Relaxed structures: Pm-3m NiAl(110) on P-3m1 ZrSe2(0001)

10 cells of NiAl(110) on 9 of ZrSe2(0001), with [1-1-1] along [5-4-10]; the film is strained by +2.2% and −4.8% in the plane and +1.9% along its normal. The learned potential PET-MAD placed the film on the substrate, for up to three pairs of terminations. DFT then relaxed up to 6 Å on each side of the interface, with the rest of the substrate held and the rest of the film rigid, and the same atoms of each slab alone.

The interface (60 Al, 60 Ni, 72 Se and 36 Zr atoms), relaxed in r2SCAN+rVV10:
228
Lattice="-1.898 9.862 0 -11.3877 0 0 0 0 48" pbc="T T F"
Se -9.488 1.095 6.77
Se -5.692 1.095 6.77
Se -1.897 1.095 6.77
Se -11.386 4.383 6.77
Se -7.59 4.383 6.77
Se -3.795 4.383 6.77
Se -9.488 7.67 6.77
Se -5.692 7.67 6.77
Se -1.897 7.67 6.77
Zr -9.495 3.279 8.333
Zr -5.699 3.279 8.333
Zr -1.903 3.279 8.333
Zr -11.393 6.566 8.333
Zr -7.597 6.566 8.333
Zr -3.801 6.566 8.333
Zr -9.495 9.853 8.333
Zr -5.699 9.853 8.333
Zr -1.903 9.853 8.333
Se -11.389 2.193 9.89
Se -7.593 2.193 9.89
Se -3.797 2.193 9.89
Se -9.491 5.48 9.89
Se -5.695 5.48 9.89
Se -1.899 5.48 9.89
Se -11.389 8.768 9.89
Se -7.593 8.768 9.89
Se -3.797 8.768 9.89
Se -9.49 1.096 12.909
Se -5.694 1.096 12.909
Se -1.898 1.096 12.909
Se -11.388 4.383 12.909
Se -7.592 4.383 12.909
Se -3.796 4.383 12.909
Se -9.49 7.671 12.909
Se -5.694 7.671 12.909
Se -1.898 7.671 12.909
Zr -7.592 0 14.476
Zr -3.796 0 14.476
Zr 0 0 14.476
Zr -9.49 3.287 14.476
Zr -5.694 3.287 14.476
Zr -1.898 3.287 14.476
Zr -11.388 6.575 14.476
Zr -7.592 6.575 14.476
Zr -3.796 6.575 14.476
Se -11.388 2.192 16.044
Se -7.592 2.192 16.044
Se -3.796 2.192 16.044
Se -9.49 5.479 16.044
Se -5.694 5.479 16.044
Se -1.898 5.479 16.044
Se -11.388 8.766 16.044
Se -7.592 8.766 16.044
Se -3.796 8.766 16.044
Se -9.49 1.096 19.101
Se -5.694 1.096 19.101
Se -1.898 1.096 19.101
Se -11.388 4.383 19.101
Se -7.592 4.383 19.101
Se -3.796 4.383 19.101
Se -9.49 7.671 19.101
Se -5.694 7.671 19.101
Se -1.898 7.671 19.101
Zr -7.592 0 20.669
Zr -3.796 0 20.669
Zr 0 0 20.669
Zr -9.49 3.287 20.669
Zr -5.694 3.287 20.669
Zr -1.898 3.287 20.669
Zr -11.388 6.575 20.669
Zr -7.592 6.575 20.669
Zr -3.796 6.575 20.669
Se -11.388 2.192 22.236
Se -7.592 2.192 22.236
Se -3.796 2.192 22.236
Se -9.49 5.479 22.236
Se -5.694 5.479 22.236
Se -1.898 5.479 22.236
Se -11.388 8.766 22.236
Se -7.592 8.766 22.236
Se -3.796 8.766 22.236
Se -5.72 1.066 25.233
Se -1.877 1.082 25.211
Se -3.812 4.369 25.201
Se -5.713 7.656 25.21
Se -1.847 7.67 25.241
Se -9.459 1.121 25.32
Se -7.665 4.349 25.287
Se -11.312 4.385 25.287
Se -9.476 7.674 25.262
Zr -3.786 0.001 26.722
Zr -5.721 3.26 26.747
Zr -1.869 3.303 26.709
Zr -3.778 6.582 26.702
Zr -11.368 0.008 26.777
Zr -11.345 6.6 26.823
Zr -7.59 6.554 26.776
Zr -9.473 9.842 26.843
Zr -9.499 3.278 26.931
Se -3.789 2.205 28.328
Se -5.646 5.449 28.33
Se -1.918 5.478 28.362
Se -3.808 8.765 28.392
Se -7.551 2.145 28.504
Se -11.503 2.174 28.492
Se -7.483 8.714 28.466
Se -11.4 8.798 28.451
Se -9.468 5.546 28.574
Al -3.349 2.789 30.845
Al -6.231 5.792 30.835
Ni -11.453 9.156 30.823
Ni -7.602 1.408 30.859
Al -9.981 1.784 30.915
Ni -0.934 2.291 30.87
Al -1.484 4.757 30.851
Ni -8.656 6.212 30.876
Al -4.346 7.729 30.887
Ni -6.747 8.269 30.859
Al -9.089 8.746 30.907
Al -2.426 9.664 30.936
Ni -2.882 0.334 31.015
Al -5.252 0.857 30.974
Al -8.095 3.805 30.951
Ni -10.478 4.279 31.006
Al -11.006 6.739 30.955
Ni -5.722 3.328 31.074
Ni -3.86 5.254 31.082
Ni -1.983 7.198 31.084
Al -8.586 0.334 32.898
Al -1.929 1.324 32.939
Ni -9.047 2.806 32.942
Al -11.432 3.276 32.946
Al -7.656 7.24 32.895
Ni -10.031 7.733 32.949
Al -5.757 9.193 32.935
Ni -10.956 0.835 32.955
Ni -4.29 1.832 32.979
Al -6.69 2.29 32.978
Ni -2.408 3.779 32.963
Al -4.79 4.272 33.022
Ni -7.154 4.798 32.963
Al -9.537 5.277 32.968
Ni -11.93 5.736 32.964
Al -2.908 6.244 33.019
Ni -5.289 6.721 32.976
Al -12.385 8.244 32.966
Ni -3.394 8.703 32.971
Ni -8.116 9.683 32.955
Ni -2.894 0.323 34.977
Al -5.264 0.809 35.007
Ni -7.641 1.304 34.995
Al -10.01 1.817 35.002
Ni -1 2.319 34.993
Al -3.361 2.792 35.023
Ni -5.733 3.262 35.021
Al -8.112 3.779 35.007
Ni -10.49 4.286 34.99
Al -1.472 4.771 35.021
Ni -3.846 5.262 35.036
Al -6.219 5.749 35.022
Ni -8.579 6.243 34.989
Al -10.962 6.747 35.008
Ni -1.951 7.252 35.008
Al -4.326 7.73 35.019
Ni -6.692 8.2 34.984
Al -9.066 8.708 35.001
Ni -11.437 9.225 34.993
Al -2.422 9.711 35.008
Al -8.591 0.332 37.056
Ni -10.963 0.825 37.066
Al -1.948 1.318 37.056
Ni -4.32 1.811 37.066
Al -6.693 2.304 37.056
Ni -9.065 2.798 37.066
Al -11.438 3.29 37.056
Ni -2.422 3.784 37.066
Al -4.795 4.277 37.056
Ni -7.167 4.77 37.066
Al -9.54 5.263 37.056
Ni -11.912 5.756 37.066
Al -2.897 6.249 37.056
Ni -5.269 6.742 37.066
Al -7.642 7.235 37.056
Ni -10.014 7.729 37.066
Al -12.387 8.221 37.056
Ni -3.371 8.715 37.066
Al -5.744 9.207 37.056
Ni -8.116 9.701 37.066
Ni -2.896 0.331 39.073
Al -5.269 0.825 39.12
Ni -7.641 1.317 39.073
Al -10.014 1.811 39.12
Ni -0.998 2.304 39.073
Al -3.371 2.797 39.12
Ni -5.743 3.29 39.073
Al -8.116 3.783 39.12
Ni -10.488 4.276 39.073
Al -1.473 4.769 39.12
Ni -3.845 5.262 39.073
Al -6.218 5.755 39.12
Ni -8.59 6.248 39.073
Al -10.963 6.742 39.12
Ni -1.947 7.234 39.073
Al -4.32 7.728 39.12
Ni -6.692 8.221 39.073
Al -9.065 8.714 39.12
Ni -11.437 9.207 39.073
Al -2.422 9.7 39.12
Ni -10.961 0.823 41.085
Ni -4.318 1.81 41.085
Ni -9.063 2.796 41.085
Ni -2.421 3.782 41.085
Ni -7.165 4.768 41.085
Ni -11.91 5.754 41.085
Ni -5.267 6.741 41.085
Ni -10.012 7.727 41.085
Ni -3.369 8.713 41.085
Ni -8.114 9.699 41.085
Al -8.588 0.333 41.224
Al -1.946 1.319 41.224
Al -6.691 2.305 41.224
Al -11.435 3.291 41.224
Al -4.793 4.277 41.224
Al -9.537 5.264 41.224
Al -2.895 6.25 41.224
Al -7.639 7.236 41.224
Al -12.384 8.222 41.224
Al -5.742 9.209 41.224

The strained slab of Pm-3m NiAl(110) alone (60 Al and 60 Ni atoms), relaxed in r2SCAN+rVV10:
120
Lattice="-1.898 9.862 0 -11.3877 0 0 0 0 24" pbc="T T F"
Al -5.269 0.822 6.765
Al -10.014 1.808 6.765
Al -3.371 2.794 6.765
Al -8.116 3.78 6.765
Al -1.473 4.766 6.765
Al -6.218 5.753 6.765
Al -10.963 6.739 6.765
Al -4.32 7.725 6.765
Al -9.065 8.711 6.765
Al -2.422 9.697 6.765
Ni -2.897 0.329 6.967
Ni -7.641 1.315 6.967
Ni -0.999 2.301 6.967
Ni -5.744 3.287 6.967
Ni -10.488 4.273 6.967
Ni -3.846 5.26 6.967
Ni -8.591 6.246 6.967
Ni -1.948 7.232 6.967
Ni -6.692 8.218 6.967
Ni -11.437 9.204 6.967
Al -8.59 0.328 8.921
Ni -10.963 0.822 8.917
Al -1.948 1.315 8.92
Ni -4.32 1.808 8.917
Al -6.692 2.301 8.921
Ni -9.065 2.794 8.917
Al -11.437 3.287 8.92
Ni -2.422 3.78 8.917
Al -4.794 4.273 8.921
Ni -7.167 4.766 8.917
Al -9.539 5.259 8.92
Ni -11.912 5.753 8.917
Al -2.897 6.246 8.921
Ni -5.269 6.739 8.917
Al -7.641 7.232 8.92
Ni -10.014 7.725 8.917
Al -12.386 8.218 8.921
Ni -3.371 8.711 8.917
Al -5.743 9.204 8.92
Ni -8.116 9.697 8.917
Ni -2.896 0.328 10.957
Al -5.268 0.821 10.972
Ni -7.641 1.314 10.957
Al -10.013 1.807 10.972
Ni -0.998 2.3 10.957
Al -3.37 2.793 10.972
Ni -5.743 3.286 10.957
Al -8.115 3.779 10.972
Ni -10.488 4.272 10.957
Al -1.472 4.766 10.972
Ni -3.845 5.259 10.957
Al -6.217 5.752 10.972
Ni -8.59 6.245 10.957
Al -10.962 6.738 10.972
Ni -1.947 7.231 10.957
Al -4.319 7.724 10.972
Ni -6.692 8.217 10.957
Al -9.064 8.71 10.972
Ni -11.437 9.204 10.957
Al -2.421 9.697 10.972
Al -8.589 0.327 13.021
Ni -10.961 0.82 13.03
Al -1.946 1.313 13.021
Ni -4.318 1.806 13.03
Al -6.691 2.299 13.021
Ni -9.063 2.793 13.03
Al -11.436 3.285 13.021
Ni -2.42 3.779 13.03
Al -4.793 4.271 13.021
Ni -7.165 4.765 13.03
Al -9.538 5.258 13.021
Ni -11.91 5.751 13.03
Al -2.895 6.244 13.021
Ni -5.267 6.737 13.03
Al -7.64 7.23 13.021
Ni -10.012 7.724 13.03
Al -12.385 8.216 13.021
Ni -3.369 8.71 13.03
Al -5.742 9.203 13.021
Ni -8.114 9.696 13.03
Ni -2.894 0.326 15.037
Ni -7.639 1.312 15.037
Ni -0.996 2.299 15.037
Ni -5.741 3.285 15.037
Ni -10.486 4.271 15.037
Ni -3.843 5.257 15.037
Ni -8.588 6.243 15.037
Ni -1.945 7.229 15.037
Ni -6.69 8.216 15.037
Ni -11.435 9.202 15.037
Al -5.267 0.82 15.084
Al -10.012 1.806 15.084
Al -3.369 2.792 15.084
Al -8.114 3.778 15.084
Al -1.471 4.764 15.084
Al -6.216 5.75 15.084
Al -10.961 6.737 15.084
Al -4.318 7.723 15.084
Al -9.063 8.709 15.084
Al -2.42 9.695 15.084
Ni -10.959 0.818 17.049
Ni -4.317 1.805 17.049
Ni -9.061 2.791 17.049
Ni -2.419 3.777 17.049
Ni -7.163 4.763 17.049
Ni -11.908 5.749 17.049
Ni -5.266 6.736 17.049
Ni -10.01 7.722 17.049
Ni -3.368 8.708 17.049
Ni -8.112 9.694 17.049
Al -8.587 0.328 17.189
Al -1.944 1.314 17.189
Al -6.689 2.3 17.189
Al -11.434 3.286 17.189
Al -4.791 4.272 17.189
Al -9.536 5.259 17.189
Al -2.893 6.245 17.189
Al -7.638 7.231 17.189
Al -12.383 8.217 17.189
Al -5.74 9.204 17.189
